Relaxed structures from a DFT study of N on O's site next to Nb on Sn's site in SnO2 (P42/mnm)

They can include metastable forms, forms that only their symmetry keeps from distorting, and reference structures, such as a clean host or a free molecule. Many lattices were held, and may come from another functional. Learned potentials proposed many of the starting structures, and made any amorphous part.

A supercell with the defect (1 N, 1 Nb, 79 O and 39 Sn atoms), relaxed in r2SCAN:
120
Lattice="9.5191 -4.7596 -6.4013 -4.7596 -9.5191 6.4013 -9.5191 4.7596 -6.4013" pbc="T T T"
O 0.89 -0.971 -11.189
O 1.462 -3.316 -9.593
O -1.465 -1.466 -9.593
Sn -0.012 -0.011 -9.61
O -3.316 1.463 -9.596
O -3.825 -5.675 -7.998
O -0.93 -3.842 -7.993
O 3.839 -3.832 -8.004
Sn -2.386 -2.386 -7.998
Sn 2.387 -2.374 -8.005
O -3.838 -0.927 -8
O 0.935 -0.912 -8.014
O -5.686 0.927 -7.999
O 3.307 -6.217 -6.404
Sn -4.764 -4.761 -6.399
Sn 4.759 -4.76 -6.402
Sn 0.012 -4.748 -6.391
O -3.305 -3.311 -6.395
O 1.461 -3.296 -6.408
O 6.206 -3.3 -6.404
O -6.212 -1.458 -6.397
O -1.454 -1.45 -6.409
Sn -4.76 0.001 -6.401
O -8.059 1.449 -6.4
O -3.304 1.457 -6.405
N -3.301 -8.061 -6.323
O -1.442 -6.202 -6.344
Nb -2.448 -7.209 -4.903
O -5.732 -8.629 -4.788
O -0.923 -8.569 -4.795
O 3.834 -8.597 -4.803
Sn -7.147 -7.146 -4.8
Sn 2.383 -7.136 -4.8
Sn 7.136 -7.143 -4.799
O -3.809 -5.685 -4.795
O 0.945 -5.671 -4.798
O 5.683 -5.684 -4.8
O -5.685 -3.838 -4.801
O -0.909 -3.815 -4.799
O 3.835 -3.834 -4.802
Sn -7.141 -2.38 -4.8
Sn -2.374 -2.377 -4.803
Sn 2.378 -2.381 -4.799
O -8.597 -0.927 -4.795
O -3.834 -0.924 -4.803
O 0.926 -0.923 -4.81
O -5.684 0.926 -4.801
Sn -7.146 2.374 -4.798
O -3.288 -8.048 -3.275
O -1.455 -10.964 -3.209
Sn 0.009 -9.516 -3.202
Sn 4.758 -9.521 -3.202
O 1.458 -8.062 -3.2
O 6.209 -8.068 -3.2
O -6.207 -6.217 -3.208
O -1.455 -6.215 -3.224
O 3.311 -6.219 -3.197
Sn -9.519 -4.76 -3.203
Sn -4.757 -4.755 -3.202
Sn -0.011 -4.772 -3.198
Sn 4.757 -4.759 -3.199
O -8.063 -3.307 -3.2
O -3.303 -3.305 -3.204
O 1.455 -3.313 -3.202
O -10.981 -1.462 -3.192
O -6.214 -1.458 -3.199
O -1.462 -1.453 -3.204
Sn -9.524 -0.005 -3.193
Sn -4.76 -0.002 -3.202
Sn -0.004 -0.004 -3.207
O -3.311 1.459 -3.206
Sn 2.379 -11.904 -1.603
O 0.928 -10.442 -1.6
O -5.673 -8.585 -1.612
O -0.93 -8.597 -1.61
O 3.832 -8.599 -1.598
Sn -7.137 -7.137 -1.604
Sn -2.356 -7.117 -1.624
Sn 2.381 -7.137 -1.598
O -8.594 -5.683 -1.601
O -3.836 -5.693 -1.61
O 0.929 -5.684 -1.593
O -10.433 -3.824 -1.598
O -5.685 -3.838 -1.601
O -0.923 -3.831 -1.595
Sn -11.915 -2.396 -1.598
Sn -7.142 -2.382 -1.599
Sn -2.38 -2.382 -1.602
Sn 2.373 -2.382 -1.602
O -8.6 -0.931 -1.592
O -3.835 -0.925 -1.601
O 0.91 -0.945 -1.613
O -1.453 -10.972 0
O 3.315 -10.987 0.003
Sn -4.751 -9.513 -0.009
Sn -0.001 -9.518 -0.002
O -3.295 -8.056 -0.025
O 1.455 -8.066 0.001
O -10.986 -6.204 0.003
O -6.215 -6.214 -0.002
O -1.451 -6.21 0
Sn -9.518 -4.764 0.001
Sn -4.758 -4.763 -0.002
Sn 0.001 -4.757 0.004
O -8.068 -3.305 0.005
O -3.306 -3.309 -0.001
O -1.462 -1.46 0
Sn -0.01 -0.009 -0.002
O 0.926 -10.443 1.599
O -5.682 -8.593 1.59
O -0.924 -8.594 1.598
Sn -7.139 -7.142 1.598
Sn -2.381 -7.14 1.592
O -8.594 -5.684 1.599
O -3.836 -5.687 1.598
O -0.927 -3.838 1.607
O -1.456 -10.971 3.202
O -3.31 -8.069 3.185
O -6.214 -6.216 3.2
O -5.704 -8.608 4.788
